Relaxed crystal structures

Hf3V2Ga6 (Pmmn), relaxed in r2SCAN:
{"group": "Pmmn", "origin": 2, "cell": {"a": 5.391, "b": 8.807, "c": 7.739}, "sites": [["Hf", "2a", 0.25, 0.25, 0.224], ["Hf", "4e", 0.25, 0.5294, 0.6492], ["V", "4c", 0, 0, 0], ["Ga", "2a", 0.25, 0.25, 0.8675], ["Ga", "2b", 0.25, 0.75, 0.9285], ["Ga", "4e", 0.25, 0.559, 0.275], ["Ga", "4f", 0.0098, 0.25, 0.544]]}
